Relaxed point defects in SrAuO2 (C2/m)

Each is one defect in a periodic cell, named by the atoms that it adds and removes. Nearby atoms may have rearranged, and its site needn't be the most stable one. Unless it was free, the lattice is the bulk crystal's, which may come from another functional.

One interstitial He atom (Au4HeO8Sr4), relaxed in r2SCAN with the lattice free:
17
Lattice="-3.5432 4.9601 3.6466 -3.5423 -4.9591 3.6462 7.1244 -0.0008 0.0417" pbc="T T T"
O 5.39 -0.072 0.803
Au 3.561 -0.145 1.671
O -0.003 -2.116 1.838
Au 0.012 -0.085 1.814
O 0.004 1.948 1.83
O 1.822 -0.094 2.736
Sr -1.754 -2.532 3.669
Sr 1.799 -2.532 3.697
He -3.536 1.154 3.658
Sr -1.701 2.474 3.707
Sr 1.747 2.471 3.658
O -1.776 -0.093 4.628
O 0.048 -2.114 5.527
O 0.04 1.95 5.535
Au 0.034 -0.083 5.55
Au -3.515 -0.143 5.692
O -5.344 -0.069 6.562
